Relaxed structures from a DFT study of Ta substituting for Si at the Σ11 (113)[1-10] symmetric tilt grain boundary in fluorite CoSi2

They can include metastable forms and reference structures, such as a clean host or a free molecule. Learned potentials proposed many of the starting structures, and made any amorphous part.

A slab (Co60Si119Ta, net moment 0.8 μB), relaxed in r2SCAN with the first 26 atoms held:
180
Lattice="9.3966 6.233 0 -5.638 6.233 0 0 0 36.9" pbc="T T F"
Si 1.898 6.158 16.86
Si 3.777 12.391 16.86
Si -1.894 6.297 16.988
Si 5.623 6.297 16.988
Co -0.006 2.196 17.152
Co 1.874 8.429 17.152
Si -3.769 4.502 17.34
Si 3.748 4.502 17.34
Si -0.004 4.662 17.339
Si 1.875 10.895 17.339
Co -3.834 6.801 18.39
Co 3.683 6.801 18.39
Co 0.057 6.857 18.439
Co 7.574 6.857 18.439
Si -1.757 2.994 18.504
Si 1.75 2.966 18.503
Si 0.123 9.226 18.504
Si 3.63 9.199 18.503
Si -3.775 4.689 19.567
Si 3.742 4.689 19.567
Si 0.009 4.753 19.599
Si 1.889 10.986 19.599
Si -1.894 6.41 19.857
Si 5.624 6.41 19.857
Si 0.006 0.122 19.954
Si 1.886 6.355 19.954
Si -0.047 3.316 6.476
Co 0.007 5.538 6.868
Co 7.579 5.69 6.853
Si 1.812 1.884 7.223
Si 3.753 7.519 7.191
Si 7.617 7.971 7.222
Si 0.014 7.773 7.325
Ta 3.725 10.064 7.363
Si 0.158 0.106 7.762
Si 1.838 6.14 8.002
Si -1.804 6.151 8.002
Si 5.651 6.168 7.96
Co -1.899 8.405 8.307
Co 1.918 8.414 8.342
Co 5.641 8.434 8.292
Co 0.012 2.193 8.584
Si -3.586 4.475 8.631
Si 0.011 4.427 8.821
Si 3.732 4.363 8.809
Si 1.711 10.668 8.753
Si -1.917 2.73 9.626
Si -0.006 8.944 9.571
Si 1.905 2.743 9.66
Si 3.785 8.894 9.66
Co 3.773 11.214 9.789
Co 5.581 5.011 9.933
Co -1.906 5.022 9.977
Co 1.913 5.027 9.971
Si -1.88 7.295 10.367
Si 1.869 7.284 10.374
Si 5.645 7.28 10.351
Si -0.001 0.991 10.453
Si -3.796 5.563 11.148
Si -0.003 5.591 11.145
Si 7.528 5.561 11.097
Si 3.758 5.58 11.203
Co 1.893 1.577 11.633
Co 0.001 7.846 11.584
Co 3.76 7.847 11.595
Co 7.494 7.801 11.613
Si 3.761 10.144 11.918
Si -1.89 3.86 11.979
Si 1.892 3.872 11.982
Si 5.615 3.89 11.967
Si -0.009 2.158 12.8
Si -1.87 8.394 12.826
Si 1.873 8.4 12.8
Si 5.632 8.387 12.822
Co -0.002 4.464 13.124
Co 1.881 10.711 13.099
Co -3.774 4.451 13.157
Co 3.753 4.452 13.193
Si -3.762 6.708 13.629
Si 0.007 6.722 13.598
Si 3.749 6.722 13.604
Si 7.514 6.718 13.627
Si -1.88 5.024 14.339
Si 1.866 5.033 14.35
Si 5.646 5.028 14.342
Si 3.744 11.259 14.338
Co -0.005 1.044 14.878
Co -1.872 7.257 14.884
Co 1.877 7.284 14.876
Co 5.63 7.265 14.884
Si 3.762 3.308 15.141
Si -0.011 3.354 15.067
Si 1.874 9.594 15.052
Si 5.636 9.551 15.127
Si 1.95 1.595 16.058
Si 3.824 7.83 16.062
Si -0.08 7.851 16.077
Si 7.432 7.85 16.078
Co -1.858 3.93 16.395
Co 1.846 3.878 16.386
Co 5.663 3.93 16.397
Co 3.724 10.114 16.381
Co 1.869 4.016 20.518
Co -1.876 4.078 20.498
Co 5.641 4.079 20.499
Co 3.748 10.248 20.517
Si 1.878 1.738 20.759
Si -0.006 8 20.758
Si 3.757 7.97 20.759
Si 7.511 8 20.758
Si -0.013 3.453 21.745
Si 3.764 3.459 21.744
Si 1.866 9.686 21.745
Si 5.643 9.692 21.744
Co -1.882 7.415 21.931
Co 1.875 7.413 21.95
Co 5.636 7.415 21.93
Co -0.004 1.18 21.95
Si -1.888 5.171 22.521
Si 1.877 5.164 22.509
Si 5.629 5.171 22.52
Si 3.756 11.396 22.509
Si -3.758 6.849 23.204
Si 3.759 6.849 23.203
Si -0.007 6.861 23.221
Si 7.51 6.861 23.22
Co -3.765 4.593 23.724
Co -0.002 4.601 23.703
Co 3.752 4.593 23.724
Co 1.878 10.834 23.703
Si -0.01 2.301 24.013
Si -1.892 8.521 24.03
Si 1.869 8.535 24.013
Si 5.625 8.521 24.03
Si -1.875 4.027 24.89
Si 1.868 4.009 24.886
Si 5.643 4.027 24.89
Si 3.748 10.242 24.886
Co 1.843 1.705 25.225
Co 3.723 7.938 25.225
Co 0.011 7.976 25.238
Co 7.528 7.976 25.238
Si -3.771 5.705 25.711
Si 0.032 5.728 25.675
Si 3.747 5.705 25.711
Si 7.55 5.728 25.675
Si -1.886 7.407 26.418
Si 5.631 7.407 26.418
Si -0.025 1.166 26.505
Si 1.855 7.399 26.505
Co 1.841 5.125 26.945
Co -1.815 5.177 26.904
Co 5.702 5.177 26.904
Co 3.721 11.358 26.945
Si 1.807 2.824 27.177
Si -1.876 2.874 27.232
Si 0.003 9.108 27.232
Si 3.687 9.057 27.177
Si -3.681 4.613 28.015
Si 3.836 4.613 28.015
Si -0.068 4.549 28.167
Si 1.812 10.783 28.167
Co -1.944 8.599 28.337
Co 5.573 8.599 28.337
Co -0.044 2.297 28.575
Co 1.836 8.53 28.575
Si 0.012 0.059 28.933
Si -1.862 6.331 28.94
Si 1.891 6.292 28.933
Si 5.655 6.332 28.939
Co 1.912 3.968 29.231
Co 3.791 10.201 29.232
Si -0.124 8.045 29.567
Si 7.393 8.044 29.567
Si 1.911 1.696 29.654
Si 3.791 7.929 29.654
Co -3.761 5.688 29.97
Co 3.757 5.688 29.97
Si 3.922 3.504 30.416
Si 5.802 9.736 30.416

A slab (Co60Si119Ta), relaxed in r2SCAN with the first 26 atoms held:
180
Lattice="9.3966 6.233 0 -5.638 6.233 0 0 0 36.9" pbc="T T F"
Si 1.898 6.158 16.86
Si 3.777 12.391 16.86
Si -1.894 6.297 16.988
Si 5.623 6.297 16.988
Co -0.006 2.196 17.152
Co 1.874 8.429 17.152
Si -3.769 4.502 17.34
Si 3.748 4.502 17.34
Si -0.004 4.662 17.339
Si 1.875 10.895 17.339
Co -3.834 6.801 18.39
Co 3.683 6.801 18.39
Co 0.057 6.857 18.439
Co 7.574 6.857 18.439
Si -1.757 2.994 18.504
Si 1.75 2.966 18.503
Si 0.123 9.226 18.504
Si 3.63 9.199 18.503
Si -3.775 4.689 19.567
Si 3.742 4.689 19.567
Si 0.009 4.753 19.599
Si 1.889 10.986 19.599
Si -1.894 6.41 19.857
Si 5.624 6.41 19.857
Si 0.006 0.122 19.954
Si 1.886 6.355 19.954
Si -0.329 3.438 6.492
Si 1.727 9.555 6.466
Co 0.166 5.565 6.778
Co 7.283 5.574 6.766
Si 7.517 7.919 7.098
Si 0.088 7.892 7.242
Si 3.604 8.045 7.213
Si -1.709 6.089 7.648
Si 9.132 6.158 7.718
Si 1.972 6.232 7.914
Si 5.507 6.019 8.007
Co 5.578 8.276 8.214
Co 0.003 2.198 8.377
Co -1.849 8.372 8.389
Si -3.742 4.202 8.589
Co 1.879 8.482 8.567
Si 3.788 4.404 8.721
Si 0.022 4.478 8.754
Si 1.841 10.72 8.761
Ta -3.776 6.717 8.896
Si -1.915 2.704 9.521
Si 1.884 2.922 9.539
Si -0.04 8.97 9.633
Si 3.798 8.969 9.62
Co -1.911 5 9.891
Co 1.917 5.082 9.932
Co 3.801 11.26 9.887
Co 5.617 4.994 10.022
Si 5.616 7.266 10.328
Si -0.116 1.067 10.444
Si -1.769 7.28 10.438
Si 1.884 7.288 10.447
Si -0.004 5.568 11.114
Si 7.526 5.561 11.132
Si -3.752 5.519 11.241
Si 3.761 5.592 11.197
Co 1.877 1.587 11.516
Co 3.788 7.85 11.62
Co 7.473 7.842 11.574
Co 0.001 7.818 11.653
Si -1.883 3.883 11.931
Si 1.888 3.881 11.942
Si 3.761 10.129 11.937
Si 5.628 3.86 12.009
Si -0.003 2.167 12.778
Si -1.904 8.394 12.815
Si 1.892 8.398 12.816
Si 5.642 8.392 12.832
Co 0 4.46 13.103
Co 1.89 10.707 13.127
Co -3.761 4.448 13.181
Co 3.743 4.443 13.182
Si -3.767 6.732 13.584
Si 0.008 6.706 13.639
Si 3.756 6.715 13.616
Si 7.513 6.727 13.599
Si -1.87 5.02 14.344
Si 1.863 5.025 14.344
Si 5.643 5.025 14.35
Si 3.751 11.265 14.351
Co 0.003 1.055 14.857
Co -1.891 7.261 14.871
Co 1.88 7.276 14.884
Co 5.639 7.261 14.886
Si 3.757 3.311 15.139
Si -0.009 3.36 15.058
Si 5.643 9.546 15.136
Si 1.873 9.589 15.067
Si 1.944 1.595 16.058
Si -0.086 7.848 16.073
Si 3.83 7.828 16.065
Si 7.441 7.851 16.067
Co -1.856 3.93 16.397
Co 1.845 3.88 16.384
Co 5.66 3.925 16.398
Co 3.726 10.112 16.384
Co 1.869 4.016 20.517
Co -1.877 4.079 20.499
Co 5.641 4.079 20.499
Co 3.748 10.248 20.517
Si 1.878 1.737 20.759
Si -0.006 8 20.758
Si 3.757 7.97 20.759
Si 7.511 7.999 20.757
Si -0.013 3.453 21.745
Si 3.764 3.46 21.744
Si 1.866 9.686 21.745
Si 5.643 9.693 21.745
Co -0.004 1.18 21.95
Co -1.881 7.415 21.93
Co 1.875 7.413 21.95
Co 5.636 7.415 21.93
Si -1.888 5.171 22.52
Si 1.877 5.164 22.509
Si 5.63 5.171 22.52
Si 3.756 11.397 22.509
Si -3.758 6.849 23.203
Si 3.76 6.849 23.203
Si -0.007 6.862 23.221
Si 7.51 6.862 23.22
Co -3.765 4.594 23.724
Co -0.002 4.602 23.703
Co 3.752 4.594 23.724
Co 1.878 10.835 23.704
Si -0.01 2.302 24.013
Si -1.892 8.522 24.029
Si 1.869 8.535 24.013
Si 5.626 8.522 24.03
Si -1.875 4.028 24.89
Si 1.868 4.01 24.886
Si 5.643 4.028 24.89
Si 3.748 10.243 24.887
Co 1.843 1.705 25.225
Co 3.723 7.938 25.225
Co 0.011 7.976 25.238
Co 7.529 7.976 25.238
Si -3.77 5.705 25.711
Si 0.032 5.729 25.674
Si 3.747 5.705 25.711
Si 7.55 5.729 25.675
Si -1.886 7.408 26.418
Si 5.631 7.408 26.418
Si -0.025 1.166 26.504
Si 1.855 7.4 26.504
Co 1.841 5.126 26.945
Co -1.815 5.177 26.904
Co 5.702 5.177 26.904
Co 3.721 11.359 26.945
Si 1.807 2.824 27.176
Si -1.876 2.875 27.232
Si 0.004 9.108 27.232
Si 3.687 9.057 27.177
Si -3.681 4.614 28.015
Si 3.836 4.614 28.015
Si -0.068 4.55 28.167
Si 1.812 10.783 28.167
Co -1.944 8.599 28.337
Co 5.573 8.599 28.337
Co -0.043 2.297 28.575
Co 1.836 8.53 28.575
Si 0.012 0.06 28.933
Si -1.862 6.332 28.939
Si 1.891 6.293 28.933
Si 5.655 6.331 28.939
Co 1.912 3.968 29.231
Co 3.792 10.201 29.232
Si -0.124 8.045 29.567
Si 7.394 8.045 29.567
Si 1.912 1.696 29.654
Si 3.791 7.929 29.654
Co -3.76 5.688 29.97
Co 3.757 5.688 29.97
Si 3.922 3.504 30.416
Si 5.802 9.737 30.416

A slab (Co60Si119Ta), relaxed in r2SCAN with the first 26 atoms held:
180
Lattice="9.3966 6.233 0 -5.638 6.233 0 0 0 36.9" pbc="T T F"
Si 1.898 6.158 16.86
Si 3.777 12.391 16.86
Si -1.894 6.297 16.988
Si 5.623 6.297 16.988
Co -0.006 2.196 17.152
Co 1.874 8.429 17.152
Si -3.769 4.502 17.34
Si 3.748 4.502 17.34
Si -0.004 4.662 17.339
Si 1.875 10.895 17.339
Co -3.834 6.801 18.39
Co 3.683 6.801 18.39
Co 0.057 6.857 18.439
Co 7.574 6.857 18.439
Si -1.757 2.994 18.504
Si 1.75 2.966 18.503
Si 0.123 9.226 18.504
Si 3.63 9.199 18.503
Si -3.775 4.689 19.567
Si 3.742 4.689 19.567
Si 0.009 4.753 19.599
Si 1.889 10.986 19.599
Si -1.894 6.41 19.857
Si 5.624 6.41 19.857
Si 0.006 0.122 19.954
Si 1.886 6.355 19.954
Si -0.216 3.523 6.472
Si 2.061 9.479 6.506
Co 7.66 5.546 6.811
Co -0.244 5.754 6.927
Si 0.205 8.045 7.113
Si 1.835 2.133 7.155
Si 7.537 7.865 7.212
Si 3.687 7.763 7.375
Si 5.759 6.17 7.862
Si -2.113 5.993 8.015
Si 1.734 6.226 7.969
Si 3.756 12.389 8.043
Co -1.848 8.272 8.109
Co 5.641 8.398 8.345
Co 0.025 2.17 8.41
Ta 3.749 4.507 8.365
Co 1.899 8.443 8.625
Si -3.808 4.403 8.726
Si -0.077 4.47 8.794
Si 1.914 10.692 8.777
Si -0.099 8.958 9.527
Si -1.893 2.722 9.597
Si 1.942 2.708 9.575
Si 3.817 8.963 9.652
Co 1.884 4.962 9.901
Co 5.588 4.993 9.867
Co -1.941 4.981 10.029
Co 3.774 11.25 10.006
Si -1.89 7.262 10.304
Si 0 1.047 10.402
Si 5.645 7.26 10.355
Si 1.887 7.201 10.46
Si 3.752 5.543 11.103
Si -0.017 5.564 11.141
Si 7.487 5.572 11.127
Si -3.777 5.572 11.216
Co 1.906 1.612 11.582
Co -0.035 7.836 11.561
Co 3.783 7.8 11.631
Co 7.506 7.815 11.604
Si 5.628 3.889 11.933
Si -1.895 3.847 12.007
Si 1.874 3.892 11.954
Si 3.767 10.089 11.995
Si 0.006 2.16 12.794
Si -1.88 8.398 12.812
Si 1.865 8.389 12.791
Si 5.644 8.39 12.831
Co -0.003 4.464 13.134
Co 3.756 4.459 13.149
Co 1.868 10.692 13.121
Co -3.766 4.446 13.205
Si -3.763 6.722 13.602
Si 0 6.72 13.594
Si 3.752 6.709 13.63
Si 7.519 6.711 13.613
Si 1.871 5.025 14.339
Si 5.638 5.02 14.34
Si 3.74 11.259 14.349
Si -1.876 5.03 14.357
Co -0.001 1.045 14.871
Co -1.876 7.27 14.873
Co 1.868 7.279 14.871
Co 5.638 7.255 14.886
Si 3.761 3.322 15.123
Si -0.009 3.351 15.068
Si 5.642 9.537 15.149
Si 1.866 9.585 15.064
Si 1.948 1.595 16.051
Si 3.823 7.826 16.056
Si 7.439 7.846 16.074
Si -0.083 7.852 16.073
Co -1.856 3.928 16.403
Co 1.847 3.878 16.381
Co 5.659 3.929 16.398
Co 3.724 10.111 16.384
Co 1.869 4.016 20.518
Co -1.876 4.078 20.5
Co 5.641 4.078 20.499
Co 3.748 10.249 20.518
Si 1.878 1.738 20.759
Si -0.006 7.999 20.758
Si 3.758 7.971 20.759
Si 7.511 8 20.758
Si -0.013 3.453 21.746
Si 3.764 3.46 21.745
Si 1.866 9.686 21.746
Si 5.644 9.693 21.745
Co -0.004 1.18 21.95
Co -1.882 7.415 21.93
Co 1.876 7.413 21.95
Co 5.636 7.415 21.93
Si -1.888 5.171 22.521
Si 1.877 5.164 22.51
Si 5.63 5.171 22.52
Si 3.756 11.397 22.51
Si -3.758 6.849 23.203
Si 3.76 6.849 23.203
Si -0.007 6.862 23.221
Si 7.511 6.862 23.221
Co -3.765 4.594 23.724
Co -0.002 4.602 23.704
Co 3.753 4.594 23.724
Co 1.878 10.835 23.704
Si -0.01 2.302 24.013
Si -1.891 8.522 24.03
Si 1.869 8.535 24.013
Si 5.626 8.522 24.03
Si -1.875 4.028 24.89
Si 1.869 4.01 24.887
Si 5.643 4.028 24.89
Si 3.748 10.243 24.887
Co 1.844 1.705 25.225
Co 3.723 7.938 25.225
Co 0.011 7.976 25.239
Co 7.529 7.976 25.238
Si -3.77 5.705 25.711
Si 0.033 5.729 25.675
Si 3.747 5.705 25.712
Si 7.55 5.729 25.675
Si -1.886 7.408 26.418
Si 5.631 7.408 26.418
Si -0.024 1.167 26.505
Si 1.855 7.4 26.505
Co 1.842 5.126 26.945
Co -1.815 5.177 26.905
Co 5.702 5.177 26.905
Co 3.722 11.359 26.945
Si 1.807 2.824 27.177
Si -1.875 2.875 27.232
Si 0.004 9.108 27.233
Si 3.686 9.057 27.177
Si -3.681 4.614 28.015
Si 3.836 4.614 28.016
Si -0.067 4.549 28.166
Si 1.812 10.782 28.166
Co -1.945 8.6 28.337
Co 5.572 8.6 28.337
Co -0.043 2.297 28.576
Co 1.836 8.53 28.576
Si 0.015 0.06 28.932
Si -1.862 6.333 28.939
Si 1.895 6.293 28.932
Si 5.656 6.333 28.939
Co 1.911 3.97 29.23
Co 3.791 10.203 29.23
Si -0.125 8.047 29.568
Si 7.392 8.047 29.568
Si 1.913 1.698 29.659
Si 3.793 7.931 29.659
Co -3.759 5.688 29.969
Co 3.759 5.688 29.97
Si 3.919 3.503 30.417
Si 5.799 9.736 30.417
